Relaxed structures from a DFT study of CH3CH2C adsorbed on Al-terminated Al3Ta(110)

They can include metastable forms and reference structures, such as a clean host or a free molecule. Learned potentials proposed many of the starting structures, and made any amorphous part.

A slab (Al66C3H5Ta18), relaxed in rev-vdW-DF2 with the first 48 atoms held:
92
Lattice="10.8783 0 0 -2.7196 12.8247 0 0 0 25" pbc="T T F"
Al 1.36 2.138 6
Al 4.079 2.138 6
Al 6.799 2.138 6
Al 9.518 2.138 6
Al -1.36 6.412 6
Al 1.36 6.412 6
Al 4.079 6.412 6
Al 6.799 6.412 6
Al -1.36 10.687 6
Al 1.36 10.687 6
Al 4.079 10.687 6
Al 6.799 10.687 6
Al 0 0 7.36
Ta 2.72 0 7.36
Al 5.439 0 7.36
Ta 8.159 0 7.36
Ta 0 4.275 7.36
Al 2.72 4.275 7.36
Ta 5.439 4.275 7.36
Al 8.159 4.275 7.36
Al 0 8.55 7.36
Ta 2.72 8.55 7.36
Al 5.439 8.55 7.36
Ta 8.159 8.55 7.36
Al 1.36 2.138 8.72
Al 4.079 2.138 8.72
Al 6.799 2.138 8.72
Al 9.518 2.138 8.72
Al -1.36 6.412 8.72
Al 1.36 6.412 8.72
Al 4.079 6.412 8.72
Al 6.799 6.412 8.72
Al -1.36 10.687 8.72
Al 1.36 10.687 8.72
Al 4.079 10.687 8.72
Al 6.799 10.687 8.72
Ta 0 0 10.079
Al 2.72 0 10.079
Ta 5.439 0 10.079
Al 8.159 0 10.079
Al 0 4.275 10.079
Ta 2.72 4.275 10.079
Al 5.439 4.275 10.079
Ta 8.159 4.275 10.079
Ta 0 8.55 10.079
Al 2.72 8.55 10.079
Ta 5.439 8.55 10.079
Al 8.159 8.55 10.079
Al 1.359 2.131 11.416
Al 4.081 2.131 11.416
Al 6.799 2.136 11.407
Al 9.518 2.137 11.409
Al 1.363 6.411 11.41
Al 4.081 6.408 11.411
Al 6.798 6.408 11.412
Al 9.515 6.41 11.41
Al 4.076 10.683 11.403
Al 6.802 10.683 11.402
Al -1.355 10.697 11.464
Al 1.356 10.697 11.461
Ta 8.161 0.008 12.774
Ta 0 4.278 12.792
Ta 5.44 4.265 12.783
Ta 2.724 8.541 12.78
Ta 8.153 8.547 12.781
Al 0 8.52 12.93
Ta 0 12.775 12.894
Al 2.722 4.26 13.001
Al 8.157 4.281 12.993
Al 5.439 8.543 13.004
Al 2.744 12.818 12.966
Al 8.138 12.821 12.967
Al 6.796 2.143 14.047
Al 9.523 2.145 14.047
Al 4.081 6.404 14.048
Al 4.117 10.686 14.046
Al 6.762 10.688 14.045
Al 1.36 2.132 14.066
Al 4.08 2.129 14.064
Al 1.37 6.396 14.058
Al 6.799 6.411 14.052
Al 9.508 6.403 14.062
Al -1.458 10.572 14.168
Al 1.459 10.569 14.164
C 0.002 11.698 14.849
C 0.012 12.295 16.243
H 3.616 0.136 16.347
H 1.857 0.147 16.356
H -0.882 10.636 17.341
H 0.895 10.622 17.328
C 0.012 11.278 17.387
H 0.023 11.778 18.368

A slab (Al66C3H5Ta18), relaxed in rev-vdW-DF2 with the first 48 atoms held:
92
Lattice="10.8783 0 0 -2.7196 12.8247 0 0 0 25" pbc="T T F"
Al 1.36 2.138 6
Al 4.079 2.138 6
Al 6.799 2.138 6
Al 9.518 2.138 6
Al -1.36 6.412 6
Al 1.36 6.412 6
Al 4.079 6.412 6
Al 6.799 6.412 6
Al -1.36 10.687 6
Al 1.36 10.687 6
Al 4.079 10.687 6
Al 6.799 10.687 6
Al 0 0 7.36
Ta 2.72 0 7.36
Al 5.439 0 7.36
Ta 8.159 0 7.36
Ta 0 4.275 7.36
Al 2.72 4.275 7.36
Ta 5.439 4.275 7.36
Al 8.159 4.275 7.36
Al 0 8.55 7.36
Ta 2.72 8.55 7.36
Al 5.439 8.55 7.36
Ta 8.159 8.55 7.36
Al 1.36 2.138 8.72
Al 4.079 2.138 8.72
Al 6.799 2.138 8.72
Al 9.518 2.138 8.72
Al -1.36 6.412 8.72
Al 1.36 6.412 8.72
Al 4.079 6.412 8.72
Al 6.799 6.412 8.72
Al -1.36 10.687 8.72
Al 1.36 10.687 8.72
Al 4.079 10.687 8.72
Al 6.799 10.687 8.72
Ta 0 0 10.079
Al 2.72 0 10.079
Ta 5.439 0 10.079
Al 8.159 0 10.079
Al 0 4.275 10.079
Ta 2.72 4.275 10.079
Al 5.439 4.275 10.079
Ta 8.159 4.275 10.079
Ta 0 8.55 10.079
Al 2.72 8.55 10.079
Ta 5.439 8.55 10.079
Al 8.159 8.55 10.079
Al 1.36 2.136 11.407
Al 4.08 2.137 11.408
Al 6.8 2.128 11.419
Al 9.52 2.13 11.41
Al -1.359 6.409 11.411
Al 1.358 6.408 11.412
Al 4.075 6.409 11.409
Al 6.801 6.412 11.409
Al -1.365 10.683 11.401
Al 1.362 10.683 11.401
Al 4.084 10.7 11.46
Al 6.795 10.698 11.47
Ta 2.721 0.007 12.774
Ta 0 4.265 12.783
Ta 5.44 4.277 12.792
Ta 2.714 8.546 12.78
Ta 8.164 8.542 12.782
Al 5.439 8.519 12.93
Ta 5.442 12.773 12.918
Al 2.718 4.28 12.993
Al 8.16 4.263 12.999
Al 0.001 8.543 13.004
Al -2.696 12.817 12.96
Al 2.697 12.82 12.966
Al 1.358 2.142 14.045
Al 4.083 2.144 14.048
Al 9.52 2.134 14.05
Al -1.358 6.405 14.048
Al -1.322 10.685 14.042
Al 1.322 10.688 14.044
Al 6.799 2.134 14.071
Al 1.36 6.41 14.052
Al 4.068 6.402 14.062
Al 6.809 6.397 14.058
Al 3.981 10.578 14.143
Al 6.897 10.566 14.182
C 5.438 11.681 14.877
H 7.347 0.227 16.334
H 9.86 0.661 16.265
C 5.357 12.214 16.306
C 6.684 12.699 16.893
H 4.954 11.442 16.987
H 7.41 11.871 16.956
H 9.266 0.289 17.903

A slab (Al66C3H5Ta18), relaxed in rev-vdW-DF2 with the first 48 atoms held:
92
Lattice="10.8783 0 0 -2.7196 12.8247 0 0 0 25" pbc="T T F"
Al 1.36 2.138 6
Al 4.079 2.138 6
Al 6.799 2.138 6
Al 9.518 2.138 6
Al -1.36 6.412 6
Al 1.36 6.412 6
Al 4.079 6.412 6
Al 6.799 6.412 6
Al -1.36 10.687 6
Al 1.36 10.687 6
Al 4.079 10.687 6
Al 6.799 10.687 6
Al 0 0 7.36
Ta 2.72 0 7.36
Al 5.439 0 7.36
Ta 8.159 0 7.36
Ta 0 4.275 7.36
Al 2.72 4.275 7.36
Ta 5.439 4.275 7.36
Al 8.159 4.275 7.36
Al 0 8.55 7.36
Ta 2.72 8.55 7.36
Al 5.439 8.55 7.36
Ta 8.159 8.55 7.36
Al 1.36 2.138 8.72
Al 4.079 2.138 8.72
Al 6.799 2.138 8.72
Al 9.518 2.138 8.72
Al -1.36 6.412 8.72
Al 1.36 6.412 8.72
Al 4.079 6.412 8.72
Al 6.799 6.412 8.72
Al -1.36 10.687 8.72
Al 1.36 10.687 8.72
Al 4.079 10.687 8.72
Al 6.799 10.687 8.72
Ta 0 0 10.079
Al 2.72 0 10.079
Ta 5.439 0 10.079
Al 8.159 0 10.079
Al 0 4.275 10.079
Ta 2.72 4.275 10.079
Al 5.439 4.275 10.079
Ta 8.159 4.275 10.079
Ta 0 8.55 10.079
Al 2.72 8.55 10.079
Ta 5.439 8.55 10.079
Al 8.159 8.55 10.079
Al 1.356 2.134 11.409
Al 4.082 2.137 11.409
Al 6.8 2.134 11.411
Al 9.517 2.133 11.412
Al -1.357 6.408 11.401
Al 6.794 6.408 11.401
Al -1.359 10.687 11.408
Al 1.361 10.678 11.419
Al 4.081 10.68 11.41
Al 6.799 10.686 11.407
Al 1.365 6.425 11.459
Al 4.075 6.423 11.471
Ta 2.72 0.002 12.792
Ta -0.006 4.271 12.78
Ta 5.444 4.267 12.782
Ta 8.16 8.557 12.773
Ta 5.439 12.815 12.782
Al 2.719 4.244 12.929
Ta 2.723 8.498 12.918
Al -0.002 0.005 12.993
Al 8.159 4.268 13.004
Al -0.023 8.545 12.966
Al 5.463 8.542 12.96
Al 2.721 12.813 12.998
Al 6.8 2.13 14.048
Al 6.836 6.41 14.042
Al 9.481 6.414 14.044
Al -1.356 10.694 14.048
Al 6.797 10.693 14.045
Al 1.348 2.127 14.062
Al 4.089 2.122 14.058
Al 9.518 2.135 14.052
Al 1.261 6.302 14.143
Al 1.359 10.685 14.071
Al 4.081 10.684 14.05
Al 4.177 6.292 14.182
C 2.718 7.408 14.876
C 2.635 7.942 16.304
H 1.908 8.783 16.33
H 4.431 9.192 16.255
C 3.962 8.422 16.893
H 2.226 7.172 16.985
H 4.678 7.588 16.975
H 3.823 8.856 17.895
